Relaxed surfaces of V2C (Pbcn)

Miller indices refer to the conventional cell with roughly a = 4.5 Å, b = 5.6 Å, c = 4.9 Å. A slab's termination, or an adsorbate's site, needn't be the most stable one. Unless it was free, the lattice is the bulk crystal's, which may come from another functional.

A (111) slab (16 C and 32 V atoms), relaxed in LDA:
48
Lattice="6.6644 0 0 2.9962 6.5358 0 0 0 25.6991" pbc="T T F"
V 3.441 4.089 7.46
V 7.414 3.749 7.991
C 7.262 1.8 8.109
C 8.741 5.234 8.093
V 5.325 1.923 8.211
V 2.511 1.702 8.475
C 5.464 6.306 8.762
V 3.494 6.486 8.775
C 3.92 3.063 8.949
V 7.396 6.271 9.136
V 5.355 4.417 9.378
V 2.536 4.149 9.87
V 7.158 2.413 10.144
V 4.353 2.142 10.614
V 2.29 0.286 10.823
C 4.252 0.201 11.062
C 5.762 3.472 11.08
V 6.209 0.033 11.253
V 7.125 4.835 11.593
C 0.919 1.383 11.774
C 2.415 4.663 11.785
V 4.381 4.594 11.992
V 2.314 2.714 12.23
V 6.193 2.451 12.705
V 4.14 0.721 12.994
V 1.354 0.459 13.469
V 8.948 5.115 13.707
C 2.749 1.79 13.925
C 4.249 5.045 13.914
V 6.204 4.873 14.106
V 4.123 3.14 14.446
C 6.081 2.971 14.637
C 7.567 6.236 14.619
V 1.379 2.887 14.876
V 5.979 1.03 15.085
V 3.174 0.76 15.555
V 4.129 5.559 15.83
V 7.974 5.291 16.321
V 5.933 3.437 16.563
C 6.412 0.11 16.75
V 3.17 3.223 16.924
C 7.865 3.402 16.937
V 1.157 1.471 17.224
V 5.008 1.25 17.488
C 3.071 1.373 17.59
C 4.588 4.474 17.606
V 5.915 5.959 17.708
V 3.223 5.62 18.239

A (110) slab (12 C and 24 V atoms), relaxed in LDA:
36
Lattice="4.9443 0 0 0 7.1898 0 0 0 24.1733" pbc="T T F"
V 2.84 1.624 7.436
V 4.577 5.219 7.436
C 1.173 0.905 7.927
C 1.299 4.5 7.927
V 0.451 2.719 8.288
V 2.021 6.314 8.288
V 4.562 0.243 8.987
V 2.855 3.838 8.987
C 3.712 2.038 9.076
C 3.705 5.633 9.076
V 2.059 1.27 9.873
V 0.414 4.865 9.873
V 4.564 2.387 10.794
V 2.852 5.982 10.794
C 1.246 1.632 11.64
V 2.09 3.431 11.591
C 1.226 5.227 11.64
V 0.382 7.026 11.591
C 3.698 2.781 12.533
C 3.718 6.376 12.533
V 2.854 0.982 12.583
V 4.562 4.577 12.583
V 0.38 2.025 13.379
V 2.092 5.62 13.379
V 2.886 3.143 14.3
V 4.531 6.738 14.3
C 1.233 2.375 15.098
C 1.239 5.97 15.098
V 2.089 0.575 15.187
V 0.383 4.17 15.187
V 4.493 1.694 15.885
V 2.923 5.289 15.885
C 3.771 3.507 16.246
C 3.646 7.102 16.246
V 2.105 2.788 16.737
V 0.367 6.383 16.737

A (221) slab (28 C and 56 V atoms), relaxed in LDA:
84
Lattice="7.1898 0 0 -2.7772 10.49 0 0 0 27.1741" pbc="T T F"
V 2.38 9.871 7.516
C 1.902 0.734 8.545
V -1.155 6.826 8.502
C 1.657 8.432 8.488
C -1.878 8.56 8.465
V -0.103 9.432 8.485
C 5.665 0.862 8.575
V 3.749 1.396 8.622
V 2.386 5.178 9.044
V 3.499 7.868 8.994
V -2.599 10.358 8.977
V 1.191 2.447 9.097
V 6.006 2.12 10.018
V 1.029 7.358 10.002
V 2.092 9.941 9.999
C 5.216 3.918 10.069
V -0.168 4.673 10.062
C 1.681 3.94 10.261
C -0.767 6.55 10.336
C 2.818 6.544 10.299
V 3.472 3.089 10.54
V 4.625 5.741 10.549
V 2.409 0.492 10.591
V -1.533 8.387 10.565
V 7.03 0.069 11.61
V 3.201 7.951 11.646
V 0.99 2.725 11.669
V 2.049 5.311 11.654
C -1.136 9.764 11.941
C 2.462 9.768 11.933
C 2.781 1.893 11.954
C 6.381 1.908 11.952
V 5.635 3.732 12.182
V -0.395 6.34 12.239
V 0.653 8.939 12.172
V 4.591 1.113 12.251
V 2.027 0.666 13.29
V 3.228 3.293 13.307
V 4.254 5.902 13.251
V -1.8 8.545 13.35
C -1.142 5.086 13.576
C 2.469 5.099 13.589
C 0 7.741 13.598
C 3.579 7.727 13.586
V 0.658 4.281 13.824
V -0.392 1.67 13.884
V 1.794 6.924 13.924
V 2.82 9.533 13.867
V 4.234 1.224 14.923
V -0.747 6.486 14.935
V 5.395 3.887 15.002
V 0.413 9.094 14.992
C 2.444 0.428 15.222
C 6.044 0.444 15.22
C -0.006 3.063 15.233
C 3.586 3.058 15.241
V 2.847 4.875 15.528
V 3.999 7.515 15.52
V -2.131 10.102 15.505
V 1.795 2.267 15.564
V 6.416 1.844 16.584
V 0.391 4.439 16.609
V 1.423 7.085 16.625
V 2.576 9.737 16.634
C -0.375 6.277 16.838
C 3.23 6.283 16.875
C 4.367 8.887 16.913
V -0.973 8.153 17.112
C 0.832 8.909 17.105
V 2.819 0.217 17.156
V 3.956 2.886 17.175
V 5.019 5.469 17.172
V 3.661 7.648 18.13
V -2.333 10.379 18.077
V 1.457 2.468 18.197
V 2.549 4.959 18.18
V 5.076 0.941 18.552
C 3.16 1.474 18.599
C -0.267 1.603 18.629
V 6.151 3.395 18.689
C 0.736 4.266 18.709
C 4.391 4.394 18.686
V 0.013 6.001 18.672
V 3.668 2.956 19.658

A (121) slab (20 C and 40 V atoms), relaxed in LDA:
60
Lattice="6.6644 0 0 -0.672 8.6999 0 0 0 25.277" pbc="T T F"
C 5.123 7.932 7.595
C 2.401 0.24 8.144
V 0.45 0.461 8.216
C 0.584 2.416 8.193
V 5.314 2.501 8.35
V 3.537 4.746 8.29
V 5.523 6.352 8.488
V 1.349 7.032 8.451
V 3.639 8.679 8.508
V 2.479 2.139 8.579
V 0.622 4.304 8.698
C 3.893 3.283 9.431
C 2.087 5.459 9.357
V 2.279 0.056 10.278
V 0.481 2.245 10.345
V 5.322 4.362 10.328
V 3.441 6.578 10.351
C 5.409 6.36 10.466
V 5.565 8.33 10.542
C 3.587 8.555 10.477
V 4.355 1.834 10.681
V 2.518 3.984 10.65
V 0.713 6.19 10.684
C 0.903 0.731 11.556
C 5.754 2.908 11.599
V 2.307 1.827 12.44
V 5.28 6.169 12.436
V 0.453 4.027 12.531
V 3.481 8.413 12.474
C 2.418 3.812 12.63
C 0.578 6.008 12.647
V 2.543 5.793 12.746
V 6.179 1.407 12.803
V 4.38 3.651 12.841
V 0.689 7.993 12.837
C 2.766 0.389 13.721
C 3.906 6.912 13.678
V 2.283 3.63 14.593
V 0.478 5.836 14.627
V 5.305 7.986 14.595
V 4.096 1.49 14.735
C 6.074 1.265 14.8
C 4.251 3.459 14.811
V 6.22 3.242 14.926
V 4.339 5.458 14.949
V 2.515 7.575 14.932
V 1.389 1.064 14.999
C 5.768 6.537 15.846
C 0.909 4.361 15.92
V 2.374 5.516 16.579
V 0.518 7.681 16.698
V 6.021 1.141 16.769
V 1.647 2.788 16.826
V 4.138 3.468 16.789
V 4.347 7.319 16.927
V 6.124 5.074 16.987
V 3.219 0.659 17.06
C 1.267 0.88 17.133
C 2.412 7.404 17.084
C 4.537 1.888 17.682

A (102) slab (20 C and 40 V atoms), relaxed in LDA:
60
Lattice="5.6326 0 0 0 10.2136 0 0 0 25.376" pbc="T T F"
C 0.725 8.832 7.455
V 0.654 7.097 8.137
C 3.551 0.574 8.173
C 2.058 5.629 8.168
V 4.903 1.968 8.259
V 2.247 2.037 8.388
V 3.361 7.064 8.443
V 2.173 9.444 8.539
V 3.447 4.257 8.609
V 4.98 9.447 8.6
V 0.639 4.402 8.742
C 0.696 2.571 9.44
C 4.938 7.669 9.446
V 0.681 0.778 10.307
V 3.528 0.809 10.296
V 2.09 5.877 10.3
V 4.933 5.879 10.328
C 3.507 4.488 10.536
C 2.122 9.617 10.505
V 2.157 3.065 10.745
V 3.474 8.194 10.731
V 4.974 3.135 10.771
V 0.671 8.243 10.758
C 4.916 1.354 11.618
C 0.709 6.467 11.61
V 0.657 4.679 12.456
V 3.468 4.737 12.497
V 4.977 9.786 12.459
V 2.158 9.851 12.477
C 2.102 3.308 12.698
C 3.531 8.422 12.678
V 0.656 1.944 12.917
V 3.474 1.879 12.899
V 2.165 6.994 12.879
V 4.975 7.052 12.92
C 0.717 0.162 13.758
C 4.923 5.263 13.766
V 2.159 3.536 14.645
V 4.962 3.488 14.618
V 0.659 8.595 14.605
V 3.476 8.665 14.631
C 2.126 7.242 14.84
C 3.511 2.113 14.871
V 0.7 5.851 15.048
V 2.105 0.707 15.08
V 4.952 0.739 15.069
V 3.542 5.853 15.076
C 0.694 4.061 15.929
C 4.937 9.16 15.936
V 4.993 7.329 16.633
V 0.653 2.283 16.776
V 3.459 2.286 16.837
V 2.186 7.473 16.767
V 2.271 4.666 16.933
V 3.385 9.693 16.988
V 0.729 9.762 17.117
C 2.081 0.943 17.202
V 4.978 4.633 17.239
C 3.574 6.101 17.208
C 4.908 2.898 17.921
